Relaxed structures from a DFT study of N on O's site in amorphous In-Ga-Zn oxide (In:Ga:Zn = 2:1:1)

They can include metastable forms and reference structures, such as a clean host or a free molecule. Learned potentials proposed many of the starting structures, and made any amorphous part.

A periodic cell (Ga18In36NO98Zn18, charge -1), relaxed in HSE06:
171
Lattice="13.0742 0 0 0 13.0742 0 0 0 13.0742" pbc="T T T"
Zn 1.505 5.046 0.042
O 0.909 3.113 0.137
N 8.421 6.116 0.119
Zn 12.934 10.438 0.071
In 3.41 9.297 0.165
O 9.35 9.884 0.498
O 2.985 0.437 0.57
In 6.149 1.838 0.557
Zn 7.67 4.418 0.573
O 0.141 6.442 0.647
O 5.668 7.5 0.649
O 11.04 1.794 0.711
O 8.146 2.424 0.716
Zn 2.7 2.467 0.794
Ga 10.662 8.685 0.808
O 2.887 7.418 0.874
Zn 1.72 12.125 1.021
O 12.834 12.352 0.978
In 4.392 5.938 1.235
O 2.858 4.5 1.346
O 12.233 9.364 1.54
O 6.85 11.01 1.533
In 12.562 2.917 1.705
O 6.04 4.498 1.705
O 10.174 12.495 1.676
O 11.27 4.536 1.908
Ga 11.831 6.242 1.878
Zn 8.531 6.885 1.888
O 4.062 10.201 1.912
Zn 1.371 7.389 1.99
In 5.87 9.118 2.016
Zn 8.752 11.102 1.953
In 9.349 1.304 2.083
O 10.445 7.413 2.135
O 5.442 1.299 2.357
In 3.667 0.309 2.803
O 2.426 1.996 2.759
O 7.571 8.332 2.813
O 2.214 11.94 2.895
In 11.884 12.48 2.868
O 1.576 8.881 3.168
O 12.635 1.363 3.269
O 0.652 3.863 3.342
O 8.365 5.407 3.301
O 8.082 0.278 3.408
In 2.804 4.019 3.367
Zn 9.996 4.386 3.384
O 12.928 6.717 3.354
Ga 6.19 4.796 3.513
O 4.256 5.488 3.515
Ga 3.209 9.651 3.478
O 9.92 2.5 3.624
In 12.624 9.008 3.623
O 4.663 8.525 3.811
O 9.237 10.579 3.755
O 12.881 11.14 4.027
In 6.49 1.312 4.199
Ga 8.117 9.246 4.276
Ga 1.137 1.971 4.358
Ga 12.979 5.139 4.477
O 6.35 3.325 4.644
O 4.724 0.178 4.684
Ga 1.533 11.763 4.711
O 6.369 6.134 4.831
O 11.224 4.839 4.917
Ga 8.181 6.224 4.966
O 3.068 10.677 5.038
O 10.828 12.797 4.95
In 11.186 1.787 5.06
In 8.765 12.136 5.071
O 1.842 0.446 5.176
O 2.747 2.928 5.165
In 4.469 6.968 5.174
O 8.859 7.88 5.251
O 6.988 10.28 5.403
O 11.725 9.092 5.475
O 1.274 5.386 5.645
Zn 5.644 11.816 5.586
O 12.981 2.532 5.726
O 7.148 0.126 5.972
Zn 3.57 1.227 5.96
O 2.699 7.921 5.958
In 11.747 11.156 6.054
O 8.365 4.935 6.245
Zn 2.81 4.357 6.448
O 0.673 11.344 6.438
O 9.676 10.795 6.627
In 6.355 4.057 6.667
In 10.296 4.495 6.749
O 4.478 5.328 6.659
Zn 1.325 6.974 6.704
O 10.127 2.317 6.784
In 10.132 8.574 6.777
In 3.412 9.629 6.819
O 4.988 2.312 7.084
O 5.088 8.145 7.151
O 5.083 11.066 7.299
In 6.615 9.526 7.355
O 10.32 6.528 7.538
Zn 6.503 1.035 7.599
In 0.169 2.86 7.757
O 3.189 0.315 7.888
O 8.311 8.406 7.958
O 7.618 2.651 8.077
O 2.132 3.597 8.134
O 11.758 4.251 8.149
In 1.334 12.377 8.052
Ga 9.282 1.795 8.329
O 0.438 6.584 8.281
O 0.174 0.976 8.403
O 6.747 5.381 8.397
O 11.473 8.729 8.45
Zn 9.484 11.565 8.428
In 5 6.46 8.455
O 2.774 10.615 8.485
Zn 8.52 6.329 8.587
O 11.375 11.869 8.554
O 8.525 0.125 8.745
Ga 11.759 6.909 8.652
In 3.722 2.234 8.842
Ga 4.247 12.023 8.758
O 5.594 0.253 9.191
O 3.162 6.218 9.305
In 1.368 5.153 9.477
O 6.61 9.838 9.468
O 10.552 2.095 9.688
O 9.212 4.8 9.708
In 11.921 0.325 9.847
O 5.058 3.495 9.832
Ga 8.257 9.013 9.752
In 11.981 10.194 9.836
O 0.569 11.612 9.826
In 7.29 3.806 9.857
Ga 11.263 4.015 9.977
O 9.553 10.275 9.99
O 0.122 3.595 10.109
O 11.647 6.104 10.318
In 7.214 0.149 10.479
O 5.365 7.259 10.502
O 2.703 1.794 10.633
O 8.325 7.383 10.556
In 2.026 10.358 10.59
O 3.697 11.802 10.561
Zn 5.234 9.266 10.691
O 0.366 8.968 10.769
O 7.808 2.048 11.004
Ga 3.399 6.835 11.04
O 3.272 8.703 11.163
Zn 0.922 2.322 11.35
O 1.544 6.065 11.399
O 12.797 0.852 11.596
Ga 4.846 3.98 11.573
In 9.807 6.037 11.611
In 3.781 0.436 11.744
In 12.897 7.251 11.719
O 7.666 11.609 11.663
O 10.165 0.146 11.808
O 10.671 4.007 11.765
O 6.622 4.547 11.767
O 11.672 10.97 11.805
In 9.675 2.222 11.943
In 6.758 6.747 12.025
In 9.635 11.136 11.954
O 4.029 5.493 12.167
O 5.789 0.119 12.429
O 10.989 7.71 12.363
O 5.252 10.05 12.445
O 4.47 2.579 12.703
O 1.798 10.601 12.807
Ga 11.699 0.212 12.923
Ga 6.322 11.429 12.922
